Relaxed structures from a DFT study of an O vacancy near the interface of amorphous Al2O3 on amorphous SiO2

They can include metastable forms and reference structures, such as a clean host or a free molecule. Learned potentials proposed many of the starting structures, and made any amorphous part.

A periodic cell (Al52O147Si35), relaxed in r2SCAN:
234
Lattice="11 0 0 0 11 0 0 0 24.3453" pbc="T T T"
Al 5.432 1.032 0.088
Al 2.518 2.826 0.054
O 0.94 2.038 0.213
O 3.866 8.948 0.234
O 3.068 6.077 0.348
Si 7.027 7.483 0.26
O 4.174 2.211 0.428
Si 8.777 5.209 0.381
Al 5.891 4.87 0.61
O 2.301 10.773 0.742
Al 10.506 2.905 0.815
Al 0.573 0.46 0.99
O 7.554 4.404 1.134
O 5.989 6.593 1.196
Al 9.834 7.79 1.169
O 8.067 8.36 1.209
O 9.767 1.393 1.346
O 1.761 8.204 1.515
O 9.475 6.08 1.594
Al 3.758 10.183 1.588
O 5.181 0.235 1.71
O 2.57 3.463 1.736
Al 2.371 6.546 1.842
Al 4.163 2.908 2.135
O 5.364 4.141 2.109
O 10.875 3.619 2.377
Al 8.584 1.29 2.649
O 10.48 8.529 2.579
O 0.56 10.893 2.686
O 1.179 5.62 2.767
Al 7.428 9.121 2.821
O 7.554 10.868 2.803
Al 10.295 5.233 2.924
Al 5.385 6.855 2.932
O 5.811 8.526 2.938
Al 1.222 9.229 2.89
O 7.108 2.299 3.026
Al 7.088 4.155 2.989
Al 1.521 3.775 3.103
Al 5.949 0.883 3.249
O 3.619 6.614 3.193
O 3.055 9.888 3.168
O 4.383 1.983 3.617
O 8.727 4.466 3.639
O 6.321 5.661 3.923
O 1.52 2.144 4.027
Al 0.292 0.914 4.074
O 9.597 1.454 4.09
O 8.371 8.375 4.08
O 10.193 6.271 4.319
Al 10.175 8.003 4.323
O 2.756 4.153 4.355
O 0.955 8.565 4.507
Al 3.034 5.825 4.747
Al 3.855 10.307 4.674
O 5.547 10.852 4.667
Al 3.115 2.391 4.969
Al 9.091 5.189 5.308
O 2.943 0.547 5.568
Al 9.478 2.385 5.604
O 3.544 8.818 5.606
O 0.205 10.898 5.551
O 4.385 5.735 5.818
Al 6.197 5.949 5.759
Al 7.867 8.216 5.794
O 8.293 3.64 5.998
O 7.995 6.39 6.014
Al 1.857 8.338 5.963
O 1.965 6.596 6.088
O 6.089 7.736 6.144
O 7.951 10.025 6.112
Al 6.489 0.038 6.229
O 9.82 8.335 6.177
Al 9.666 10.38 6.512
Al 1.597 0.142 6.627
O 6.481 1.675 6.624
O 3.486 2.988 6.651
O 10.294 5.411 6.673
O 9.384 1.168 6.863
Al 4.71 8.523 6.884
Al 10.943 3.814 6.964
O 6.07 4.611 7.028
Al 7.068 3.17 7.151
Al 4.305 4.554 7.252
O 5.578 9.995 7.254
O 1.685 9.495 7.356
Al 9.783 6.848 7.583
O 1.5 4.199 7.654
O 1.264 1.425 7.752
Al 1.786 5.912 7.78
O 10.143 10.416 8.24
Al 2.49 2.802 8.256
O 3.481 5.846 8.318
Al 10.487 1.278 8.391
O 10.118 3.074 8.424
O 0.428 6.925 8.425
O 8.751 8.082 8.51
O 3.982 8.731 8.52
O 8.704 5.653 8.721
O 7.331 3.282 8.954
O 4.214 3.584 8.954
Al 2.415 9.366 9.018
Al 5.699 9.585 8.992
Al 8.933 9.658 9.266
O 7.317 10.348 9.335
Al 8.965 4.014 9.356
Al 7.726 6.955 9.382
O 6.202 7.876 9.582
O 5.045 0.095 9.71
Al 5.792 3.615 9.824
O 1.899 2.712 9.95
O 2.416 10.844 9.969
Al 3.664 5.307 10.115
O 10.819 0.995 10.221
O 1.717 5.423 10.18
Al 0.65 6.848 10.203
O 1.858 8.188 10.286
O 5.572 5.256 10.373
Al 6.656 0.617 10.512
Al 1.569 1.22 10.828
O 8.276 1.202 10.934
O 9.768 4.138 10.905
O 9.493 9.838 10.884
O 5.893 2.379 11.103
O 7.753 6.691 11.113
O 3.967 6.846 11.085
O 10.288 7.219 11.147
Al 4.01 10.809 11.104
Si 9.629 0.387 11.244
Al 5.822 6.934 11.175
Al 1.477 3.936 11.283
Si 2.901 7.959 11.598
O 3.295 4.129 11.68
O 3.658 9.3 11.858
O 5.79 10.89 11.939
O 3.075 0.964 12.069
Si 9.027 7.043 12.118
O 0.923 2.341 12.212
O 7.576 3.954 12.235
Si 9.156 4.27 12.4
Si 6.419 2.933 12.597
O 0.882 4.923 12.626
O 5.973 7.762 12.716
O 10.152 0.608 12.759
O 1.974 7.354 12.753
O 9.238 5.739 13.047
O 8.548 8.228 13.101
Si 10.769 1.998 13.339
O 5.295 3.842 13.325
Si 3.69 4.01 13.272
O 9.711 3.184 13.429
Si 6.077 0.213 13.499
O 6.844 1.659 13.507
Si 1.633 5.968 13.561
Si 3.229 1.093 13.703
Si 7.045 8.372 13.742
O 3.1 2.677 14.01
O 3.07 5.302 14.035
O 6.863 9.968 14.115
O 4.64 0.481 14.19
O 2.12 0.199 14.451
O 0.694 6.422 14.771
O 0.168 1.76 14.881
O 6.974 7.599 15.161
Si 1.054 0.62 15.596
O 0.202 10.359 16.086
Si 0.01 6.484 16.21
O 9.829 5.383 16.401
O 10.393 7.954 16.502
Si 6.865 7.758 16.756
O 1.827 1.236 16.855
O 7.157 9.346 17.095
Si 10.719 9.345 17.249
O 1.167 6.208 17.289
O 5.41 7.26 17.25
O 7.805 6.655 17.475
O 8.131 1.137 17.551
Si 8.842 5.447 17.693
O 1.767 3.669 17.755
O 8.172 3.95 17.898
O 3.236 8.324 17.932
Si 7.949 10.509 17.936
O 9.45 9.951 18.026
Si 1.944 2.132 18.172
Si 1.9 5.19 18.281
O 3.448 5.663 18.283
Si 4.235 7.095 18.313
O 0.797 9.142 18.421
Si 8.082 2.456 18.563
O 3.404 1.905 18.842
O 9.742 5.981 18.939
Si 2.263 8.999 19.028
O 0.869 1.598 19.291
O 7.149 10.568 19.341
O 6.717 2.193 19.427
O 2.811 10.437 19.466
O 9.261 2.418 19.699
O 1.136 5.226 19.722
O 4.718 7.235 19.869
Si 3.454 0.795 20.026
Si 6.492 0.771 20.197
Si 10.673 5.721 20.235
O 2.3 8.008 20.31
O 4.942 0.536 20.473
Si 0.934 1.381 20.91
Si 9.624 3.1 21.136
O 9.787 4.674 21.073
Si 3.647 7.507 21.076
O 2.526 1.334 21.268
O 10.892 6.904 21.281
O 0.3 0.024 21.517
O 7.148 0.679 21.645
O 0.071 2.543 21.611
O 4.259 8.722 21.949
O 3.379 6.226 21.997
O 8.463 2.82 22.221
O 9.89 9.035 22.222
Si 10.976 7.847 22.565
Si 10.359 10.479 22.717
Si 7.919 1.425 22.823
O 1.481 8.386 22.844
O 9.198 0.491 23.13
O 2.554 4.003 23.173
Si 3.49 5.304 23.326
Si 4.883 9.248 23.311
O 5.057 10.818 23.302
O 5.052 4.852 23.497
O 6.277 8.448 23.602
O 7.905 6.311 23.863
O 10.473 7.296 24
O 7.008 1.662 24.125
O 9.815 4.151 24.176
O 0.119 10.208 24.168
Al 1.942 9.147 24.314

A periodic cell (Al52O147Si35, charge +1, net moment 1 μB), relaxed in r2SCAN:
234
Lattice="11 0 0 0 11 0 0 0 24.3453" pbc="T T T"
Al 5.389 1.049 0.037
Al 2.466 2.821 0.039
O 0.877 2.056 0.226
Si 6.963 7.471 0.248
O 3.803 8.976 0.184
O 3.126 6.085 0.35
O 4.122 2.21 0.422
Si 8.707 5.196 0.429
Al 5.86 4.862 0.682
O 2.23 10.8 0.718
Al 10.465 2.931 0.848
Al 0.51 0.469 1.002
Al 9.788 7.835 1.097
O 5.937 6.602 1.213
O 8.024 8.349 1.184
O 7.529 4.433 1.297
O 9.752 1.415 1.373
O 1.76 8.238 1.503
Al 3.685 10.197 1.539
O 5.124 0.212 1.648
O 9.445 6.109 1.587
O 2.486 3.417 1.747
Al 2.469 6.628 1.819
Al 4.094 2.884 2.126
O 5.285 4.131 2.168
O 10.793 3.732 2.421
Al 8.505 1.242 2.583
O 10.467 8.464 2.556
O 1.287 5.68 2.736
O 7.505 10.819 2.736
O 0.503 10.906 2.711
Al 10.559 5.449 2.75
Al 7.418 9.088 2.808
O 7.003 2.22 2.898
Al 5.397 6.882 2.946
Al 1.186 9.241 2.89
O 5.795 8.548 2.965
Al 1.489 3.757 3.137
Al 6.961 4.07 3.097
O 3.02 9.917 3.143
Al 5.891 0.829 3.156
O 3.647 6.648 3.213
O 4.295 1.935 3.593
O 6.341 5.698 3.914
Al 0.174 0.933 4.107
O 9.45 1.377 4.083
O 1.391 2.189 4.107
O 8.366 8.38 4.083
O 8.35 3.939 4.243
O 10.003 6.175 4.189
O 2.758 4.155 4.334
Al 10.146 7.954 4.314
O 0.939 8.492 4.482
Al 3.834 10.359 4.63
O 5.542 10.9 4.649
Al 3.074 5.822 4.746
Al 3.06 2.396 4.973
Al 8.827 2.365 5.448
Al 9.09 5.177 5.382
O 0.241 10.841 5.518
O 2.935 0.575 5.557
O 3.558 8.875 5.578
Al 6.205 5.991 5.75
O 4.416 5.739 5.825
Al 7.914 8.233 5.815
Al 1.879 8.335 5.94
O 7.981 6.386 6.032
O 1.995 6.591 6.044
Al 6.586 0.11 6.111
O 8.021 10.08 6.074
O 7.062 1.829 6.163
O 6.121 7.807 6.153
O 9.822 8.265 6.155
Al 9.704 10.514 6.473
Al 1.608 0.13 6.621
O 3.473 3.003 6.637
O 8.724 3.767 6.609
O 10.417 5.516 6.606
O 9.587 1.319 6.741
Al 4.765 8.678 6.834
O 6.1 4.553 6.94
Al 10.674 3.821 7.073
O 5.634 10.177 7.218
Al 7.182 3.253 7.264
Al 4.325 4.533 7.258
O 1.709 9.484 7.348
O 1.359 4.134 7.608
Al 9.838 6.888 7.584
Al 1.715 5.845 7.696
O 1.287 1.403 7.752
Al 2.438 2.817 8.242
O 10.109 10.486 8.201
O 3.406 5.762 8.297
Al 10.546 1.29 8.423
O 0.46 6.932 8.426
O 8.787 8.098 8.503
O 4.063 8.811 8.471
O 10.142 3.036 8.599
O 8.752 5.643 8.741
O 4.26 3.53 8.916
O 7.301 3.261 9.031
Al 2.47 9.383 9.011
Al 5.751 9.645 8.979
Al 8.952 9.681 9.256
O 7.357 10.408 9.307
Al 7.778 6.968 9.396
Al 8.96 4.012 9.465
O 6.257 7.916 9.573
O 5.098 0.136 9.727
Al 5.746 3.603 9.898
O 1.912 2.726 9.955
O 2.475 10.862 9.955
Al 3.629 5.334 10.129
O 10.881 0.948 10.238
O 1.71 5.423 10.219
Al 0.677 6.864 10.208
O 1.891 8.208 10.264
O 5.553 5.271 10.354
Al 6.699 0.639 10.557
Al 1.614 1.226 10.844
O 8.328 1.222 10.936
O 9.508 9.84 10.873
O 9.779 4.163 10.984
O 7.766 6.67 11.118
O 3.98 6.88 11.053
O 10.294 7.22 11.136
Al 4.051 10.828 11.116
O 5.913 2.385 11.17
Al 5.837 6.953 11.16
Si 9.669 0.383 11.258
Al 1.477 3.939 11.313
Si 2.917 7.982 11.596
O 3.314 4.14 11.687
O 3.677 9.319 11.86
O 5.826 10.893 11.96
O 3.095 0.973 12.076
Si 9.042 7.051 12.126
O 0.932 2.342 12.222
O 7.593 3.969 12.303
Si 9.173 4.29 12.479
Si 6.439 2.944 12.665
O 0.894 4.916 12.666
O 1.978 7.355 12.724
O 5.981 7.776 12.7
O 10.168 0.609 12.777
O 9.255 5.772 13.09
O 8.549 8.253 13.078
Si 3.698 4.025 13.29
Si 10.787 1.997 13.365
O 5.302 3.852 13.366
Si 6.094 0.216 13.529
O 9.734 3.189 13.485
O 6.871 1.657 13.55
Si 1.646 5.985 13.574
Si 3.237 1.104 13.717
Si 7.05 8.373 13.738
O 3.097 2.689 14.013
O 3.088 5.327 14.04
O 6.865 9.962 14.139
O 4.652 0.498 14.196
O 2.135 0.198 14.457
O 0.711 6.466 14.774
O 0.187 1.746 14.901
O 6.987 7.576 15.142
Si 1.069 0.601 15.613
O 0.214 10.339 16.096
Si 0.007 6.481 16.208
O 9.824 5.376 16.364
O 10.385 7.942 16.525
Si 6.866 7.737 16.738
O 1.839 1.213 16.874
O 7.167 9.321 17.079
O 5.402 7.248 17.218
O 1.157 6.178 17.286
Si 10.719 9.336 17.264
O 8.129 1.116 17.544
O 7.795 6.628 17.459
Si 8.831 5.417 17.654
O 1.747 3.643 17.792
O 8.155 3.922 17.844
O 3.233 8.31 17.927
Si 7.944 10.489 17.928
O 9.449 9.944 18.039
Si 1.933 2.104 18.196
Si 1.895 5.174 18.286
O 3.444 5.645 18.27
Si 4.235 7.076 18.287
O 0.796 9.134 18.44
Si 8.077 2.444 18.54
O 3.388 1.883 18.876
O 9.729 5.918 18.914
Si 2.265 8.973 19.033
O 0.857 1.546 19.308
O 7.118 10.549 19.32
O 6.719 2.179 19.417
O 2.822 10.4 19.505
O 9.261 2.447 19.675
O 1.139 5.241 19.733
O 4.734 7.211 19.843
Si 3.446 0.771 20.053
Si 6.486 0.758 20.182
Si 10.662 5.719 20.213
O 2.304 7.957 20.301
O 4.941 0.546 20.501
Si 0.917 1.351 20.927
Si 3.667 7.48 21.046
Si 9.621 3.108 21.12
O 9.815 4.681 21.102
O 10.831 6.955 21.214
O 2.506 1.3 21.298
O 0.275 0.009 21.571
O 7.172 0.657 21.623
O 0.055 2.524 21.611
O 4.242 8.724 21.908
O 3.441 6.215 22.006
O 8.45 2.83 22.199
O 9.807 9.045 22.249
Si 10.914 7.854 22.523
Si 10.299 10.48 22.744
Si 7.897 1.443 22.802
O 1.411 8.404 22.821
O 9.168 0.518 23.18
O 2.534 4.025 23.191
Si 3.521 5.29 23.328
Si 4.843 9.258 23.27
O 5.034 10.825 23.261
O 5.066 4.793 23.544
O 6.221 8.436 23.595
O 7.821 6.259 23.892
O 10.423 7.265 23.958
O 6.963 1.697 24.093
O 9.731 4.14 24.212
O 0.037 10.178 24.218
Al 1.876 9.174 24.279

A periodic cell (Al52O147Si35, charge +2), relaxed in r2SCAN:
234
Lattice="11 0 0 0 11 0 0 0 24.3453" pbc="T T T"
Al 5.378 1.062 0.016
Al 2.46 2.848 0.013
Si 6.968 7.501 0.223
O 3.775 9.024 0.179
O 0.886 2.075 0.266
O 3.123 6.143 0.328
O 4.112 2.224 0.389
Si 8.73 5.246 0.399
Al 5.872 4.891 0.625
Al 10.469 2.962 0.835
O 2.178 10.822 0.78
Al 0.47 0.505 1.09
Al 9.807 7.879 1.067
O 7.543 4.456 1.243
O 5.954 6.623 1.199
O 8.033 8.371 1.164
O 9.73 1.455 1.337
O 1.76 8.29 1.54
Al 3.658 10.23 1.536
O 5.091 0.242 1.637
O 9.428 6.152 1.594
O 2.535 3.511 1.695
Al 2.47 6.675 1.803
Al 4.111 2.904 2.081
O 5.302 4.157 2.119
O 10.803 3.748 2.43
Al 8.453 1.201 2.483
O 10.474 8.507 2.537
Al 10.571 5.472 2.713
O 1.292 5.715 2.714
O 7.434 10.804 2.66
O 0.444 0.002 2.83
Al 7.425 9.081 2.779
O 6.996 2.237 2.886
Al 5.405 6.873 2.926
Al 1.185 9.359 2.905
Al 6.961 4.089 3.008
O 5.822 8.527 3.022
Al 5.872 0.845 3.137
Al 1.526 3.778 3.077
O 3.657 6.661 3.204
O 3.033 9.947 3.157
O 4.324 1.971 3.574
O 1.5 2.172 3.947
O 6.349 5.683 3.907
O 9.281 1.266 4.021
O 8.396 4.014 4.128
O 8.394 8.388 4.075
O 10.037 6.195 4.179
Al 10.179 7.966 4.241
Al 0.068 1.17 4.271
O 2.743 4.182 4.329
O 0.929 8.577 4.503
Al 3.842 10.377 4.636
Al 3.087 5.834 4.721
O 5.56 10.935 4.668
Al 3.052 2.402 4.909
Al 8.809 2.532 5.163
Al 9.092 5.218 5.347
O 2.899 0.57 5.547
O 10.571 2.542 5.626
O 3.557 8.889 5.588
O 0.108 10.93 5.642
Al 6.19 5.949 5.728
O 4.41 5.735 5.834
Al 7.862 8.19 5.761
Al 1.893 8.32 5.934
O 1.987 6.576 6.023
Al 6.666 0.063 6.09
O 7.997 6.393 6.055
O 6.109 7.774 6.111
O 8.083 10.003 6.11
O 7.309 1.73 6.193
O 9.893 8.237 6.156
O 8.687 3.793 6.518
Al 9.818 10.046 6.473
Al 1.589 0.121 6.612
O 3.442 2.982 6.596
O 10.453 5.411 6.56
Al 4.781 8.668 6.812
O 6.092 4.46 6.864
Al 10.66 3.664 6.986
Al 7.224 3.208 7.228
Al 4.321 4.472 7.217
O 5.688 10.146 7.203
O 1.659 9.469 7.359
O 1.302 4.029 7.621
Al 1.683 5.749 7.637
Al 9.855 6.764 7.596
O 1.347 1.331 7.825
O 9.937 10.751 8.105
Al 2.486 2.785 8.261
O 3.365 5.644 8.284
O 0.47 6.849 8.408
O 4.072 8.791 8.444
O 10.02 2.819 8.475
O 8.876 8.109 8.492
Al 10.79 1.253 8.715
O 8.795 5.613 8.725
O 4.27 3.407 8.867
O 7.311 3.24 8.997
Al 2.493 9.365 9.017
Al 5.758 9.614 8.968
Al 8.94 9.724 9.236
O 7.349 10.392 9.315
Al 8.971 3.941 9.426
Al 7.841 6.977 9.39
O 6.295 7.883 9.536
O 5.099 0.073 9.749
Al 5.739 3.551 9.861
O 1.867 2.659 9.972
O 2.503 10.818 10.004
Al 3.608 5.307 10.14
O 1.712 5.374 10.244
Al 0.696 6.818 10.196
O 1.905 8.169 10.241
O 5.523 5.219 10.31
O 10.97 0.832 10.402
Al 6.705 0.601 10.578
O 9.56 9.769 10.834
O 9.87 4.057 10.911
O 8.367 1.12 10.986
Al 1.715 1.179 10.964
O 3.992 6.854 11.037
O 5.935 2.328 11.129
O 7.772 6.606 11.091
Al 5.854 6.905 11.135
O 10.285 7.152 11.088
Al 4.094 10.76 11.166
Al 1.468 3.892 11.335
Si 9.688 0.276 11.358
Si 2.913 7.937 11.595
O 3.317 4.084 11.671
O 3.667 9.266 11.904
O 5.838 10.857 11.981
O 3.167 0.933 12.128
Si 9.054 6.979 12.104
O 7.649 3.893 12.159
O 0.978 2.276 12.29
Si 9.226 4.203 12.408
Si 6.475 2.92 12.612
O 0.886 4.845 12.694
O 1.943 7.285 12.678
O 6.018 7.754 12.663
O 10.197 0.51 12.865
O 9.279 5.68 13.03
O 8.58 8.178 13.062
O 5.36 3.878 13.281
Si 3.745 4.01 13.271
Si 10.812 1.929 13.413
O 9.726 3.096 13.432
Si 6.137 0.191 13.547
O 6.886 1.65 13.527
Si 1.643 5.934 13.577
Si 7.08 8.338 13.724
Si 3.303 1.083 13.778
O 3.201 2.676 14.032
O 3.113 5.309 14.003
O 6.947 9.94 14.104
O 4.707 0.447 14.247
O 2.171 0.215 14.505
O 0.72 6.43 14.775
O 0.206 1.746 14.951
O 6.987 7.568 15.135
Si 1.094 0.599 15.665
O 0.235 10.329 16.1
Si 0.008 6.469 16.212
O 9.82 5.371 16.365
O 10.391 7.938 16.5
Si 6.865 7.74 16.739
O 1.852 1.209 16.928
O 7.16 9.328 17.075
O 5.398 7.251 17.204
O 1.158 6.177 17.288
Si 10.718 9.322 17.26
O 7.797 6.631 17.455
O 8.137 1.117 17.555
Si 8.828 5.415 17.659
O 1.737 3.648 17.814
O 8.155 3.921 17.851
O 3.233 8.325 17.922
Si 7.944 10.489 17.934
O 9.446 9.932 18.024
Si 1.929 2.117 18.245
Si 1.896 5.182 18.299
O 3.443 5.657 18.269
Si 4.232 7.088 18.28
O 0.787 9.119 18.439
Si 8.074 2.446 18.554
O 3.384 1.912 18.926
O 9.728 5.919 18.916
Si 2.26 8.985 19.027
O 7.136 10.548 19.337
O 0.852 1.552 19.351
O 6.709 2.176 19.415
O 2.799 10.42 19.496
O 9.249 2.458 19.702
O 1.142 5.261 19.744
O 4.734 7.232 19.833
Si 3.442 0.77 20.076
Si 6.483 0.757 20.186
Si 10.662 5.733 20.217
O 2.298 7.975 20.297
O 4.94 0.517 20.495
Si 0.916 1.349 20.971
Si 3.663 7.498 21.032
Si 9.623 3.121 21.142
O 9.827 4.694 21.118
O 10.823 6.984 21.205
O 2.509 1.286 21.335
O 0.278 0.013 21.637
O 7.156 0.692 21.635
O 0.051 2.527 21.644
O 4.234 8.736 21.902
O 3.418 6.235 21.985
O 8.458 2.851 22.236
O 9.788 9.051 22.3
Si 10.911 7.865 22.523
Si 7.891 1.46 22.816
O 1.392 8.447 22.837
Si 10.286 10.486 22.795
O 9.144 0.518 23.203
O 2.508 4.063 23.178
O 5.014 10.851 23.239
Si 3.499 5.325 23.311
Si 4.818 9.285 23.261
O 5.045 4.822 23.513
O 6.202 8.475 23.601
O 7.825 6.294 23.863
O 10.439 7.239 23.955
O 6.961 1.704 24.118
O 9.777 4.2 24.209
Al 1.839 9.211 24.303
O 10.996 10.185 24.294

A periodic cell (Al52O147Si35, charge +2), relaxed in r2SCAN:
234
Lattice="11 0 0 0 11 0 0 0 24.3453" pbc="T T T"
Al 5.39 1.078 0.015
O 0.885 2.09 0.194
Si 6.982 7.542 0.242
O 3.802 9.008 0.171
O 3.159 6.114 0.33
O 4.143 2.26 0.387
Si 8.721 5.267 0.391
Al 5.863 4.928 0.632
O 2.223 10.841 0.697
Al 10.483 2.985 0.801
Al 0.509 0.509 0.975
Al 9.811 7.898 1.082
O 7.534 4.481 1.244
O 5.955 6.658 1.199
O 8.044 8.4 1.196
O 9.751 1.468 1.302
O 1.767 8.287 1.495
Al 3.676 10.239 1.508
O 5.105 0.258 1.631
O 9.423 6.171 1.58
O 2.493 3.429 1.713
Al 2.495 6.686 1.783
Al 4.107 2.926 2.087
O 5.293 4.185 2.125
Al 8.46 1.253 2.446
O 10.807 3.78 2.392
O 10.485 8.514 2.554
Al 10.58 5.507 2.685
O 1.31 5.723 2.688
O 7.46 10.852 2.678
O 0.52 10.992 2.711
Al 7.448 9.122 2.83
O 7.002 2.272 2.926
Al 5.419 6.919 2.931
Al 1.198 9.308 2.879
Al 6.954 4.14 3.015
O 5.834 8.572 3.013
Al 5.872 0.863 3.135
Al 1.516 3.831 3.085
O 3.036 9.953 3.122
O 3.67 6.696 3.185
O 4.287 1.973 3.563
O 6.355 5.723 3.913
O 9.361 1.374 3.973
Al 0.13 1.028 4.096
O 1.324 2.318 4.146
O 8.412 4.038 4.121
O 10.039 6.208 4.146
O 8.417 8.494 4.141
O 2.808 4.206 4.278
Al 10.191 7.995 4.318
O 0.966 8.569 4.482
Al 3.836 10.375 4.616
O 5.552 10.949 4.65
Al 3.114 5.87 4.708
Al 3.043 2.433 4.928
Al 8.658 2.547 5.156
Al 9.091 5.277 5.329
O 2.906 0.597 5.511
O 0.207 10.909 5.516
O 3.554 8.893 5.581
O 4.425 5.861 5.846
Al 6.222 6.06 5.752
Al 8.053 8.307 5.891
O 1.958 6.561 5.973
Al 1.867 8.32 5.951
Al 6.628 0.115 6.086
O 7.995 6.411 6.066
O 9.895 8.05 6.138
O 8.196 10.268 6.122
O 7.193 1.827 6.164
O 10.093 2.01 6.188
O 6.207 7.889 6.152
Al 9.703 0.203 6.422
O 8.646 3.852 6.499
O 10.474 5.336 6.539
Al 1.609 0.111 6.598
O 3.451 3.043 6.576
Al 4.797 8.7 6.799
O 6.062 4.547 6.89
Al 10.489 3.602 7.091
Al 4.295 4.54 7.208
O 5.67 10.203 7.196
Al 7.187 3.299 7.258
O 1.691 9.48 7.362
O 1.22 3.936 7.548
Al 1.554 5.679 7.53
Al 9.843 6.809 7.518
O 1.398 1.326 7.817
O 9.96 0.024 8.149
Al 2.483 2.798 8.243
O 3.234 5.593 8.258
O 0.44 6.823 8.373
O 8.837 8.185 8.422
O 4.091 8.804 8.437
O 9.996 2.923 8.659
O 8.796 5.674 8.733
Al 10.92 1.423 8.868
O 4.223 3.395 8.874
O 7.285 3.312 9.021
Al 2.506 9.38 9.014
Al 5.77 9.641 8.959
Al 8.973 9.831 9.108
O 7.357 10.46 9.253
Al 7.874 7.067 9.404
Al 8.924 4.045 9.533
O 6.3 7.927 9.563
O 5.101 0.078 9.76
O 1.732 2.637 9.944
Al 5.689 3.562 9.867
O 2.513 10.829 10.02
Al 3.53 5.306 10.138
Al 0.659 6.829 10.154
O 1.877 8.18 10.222
O 5.454 5.226 10.301
O 1.646 5.371 10.27
O 10.996 0.798 10.49
Al 6.711 0.609 10.575
O 9.532 9.771 10.746
O 8.359 1.116 11.024
Al 1.721 1.173 11.016
O 9.883 4.113 10.992
O 3.948 6.86 11.021
O 5.936 2.337 11.123
O 7.752 6.587 11.084
Al 5.822 6.911 11.116
O 10.255 7.148 11.074
Al 4.095 10.758 11.172
Al 1.364 3.901 11.349
Si 9.67 0.241 11.368
Si 2.875 7.946 11.584
O 3.243 4.053 11.655
O 3.641 9.268 11.906
O 5.833 10.866 11.986
O 3.18 0.949 12.137
Si 9.029 6.985 12.1
O 7.649 3.903 12.182
O 0.953 2.272 12.33
Si 9.219 4.228 12.483
Si 6.462 2.93 12.609
O 0.843 4.845 12.738
O 1.907 7.295 12.67
O 5.995 7.75 12.655
O 10.152 0.484 12.89
O 8.554 8.209 13.027
O 9.244 5.717 13.078
O 5.325 3.888 13.239
Si 3.708 4.008 13.248
Si 10.773 1.903 13.436
O 6.862 1.667 13.537
O 9.706 3.093 13.483
Si 6.127 0.201 13.552
Si 1.623 5.949 13.578
Si 7.059 8.345 13.709
Si 3.299 1.092 13.79
O 3.189 2.683 14.046
O 3.1 5.321 13.975
O 6.927 9.943 14.11
O 4.699 0.451 14.26
O 2.159 0.213 14.49
O 0.726 6.456 14.79
O 0.171 1.707 14.974
O 6.993 7.571 15.122
Si 1.094 0.579 15.666
O 0.267 10.293 16.117
Si 0.005 6.468 16.22
O 9.83 5.355 16.37
O 10.364 7.925 16.517
Si 6.87 7.733 16.725
O 1.87 1.203 16.911
O 7.169 9.316 17.082
O 5.397 7.253 17.187
O 1.157 6.186 17.297
Si 10.718 9.304 17.274
O 7.791 6.613 17.44
O 8.123 1.109 17.548
Si 8.83 5.407 17.658
O 1.768 3.653 17.776
O 8.161 3.912 17.862
O 3.238 8.331 17.919
Si 7.948 10.482 17.936
O 9.455 9.943 18.029
Si 1.948 2.124 18.217
Si 1.904 5.179 18.288
O 3.447 5.664 18.273
Si 4.24 7.094 18.271
O 0.775 9.078 18.459
Si 8.066 2.432 18.552
O 3.397 1.908 18.909
O 9.727 5.926 18.913
Si 2.258 8.976 19.027
O 0.859 1.583 19.323
O 7.154 10.543 19.348
O 6.698 2.167 19.413
O 2.771 10.423 19.484
O 9.237 2.419 19.706
O 1.139 5.225 19.731
O 4.757 7.238 19.82
Si 3.439 0.764 20.057
Si 6.476 0.748 20.184
Si 10.662 5.708 20.208
O 2.321 7.97 20.299
O 4.933 0.483 20.472
Si 0.919 1.357 20.937
Si 3.692 7.5 21.024
Si 9.617 3.1 21.134
O 9.805 4.672 21.092
O 10.85 6.932 21.223
O 2.509 1.291 21.315
O 0.274 0.008 21.568
O 7.118 0.699 21.649
O 0.052 2.521 21.632
O 4.269 8.736 21.897
O 3.449 6.237 21.979
O 8.467 2.83 22.244
O 9.816 9.027 22.246
Si 10.932 7.846 22.517
Si 10.298 10.468 22.73
Si 7.898 1.439 22.817
O 1.421 8.42 22.812
O 9.148 0.48 23.165
O 2.535 4.062 23.169
O 4.988 10.873 23.242
Si 3.53 5.319 23.297
Si 4.84 9.3 23.255
O 5.078 4.823 23.499
O 6.24 8.527 23.611
O 7.826 6.332 23.867
O 10.451 7.271 23.965
O 6.998 1.673 24.145
O 9.761 4.219 24.191
O 0.03 10.184 24.222
Al 2.478 2.841 24.34
Al 1.872 9.209 24.26
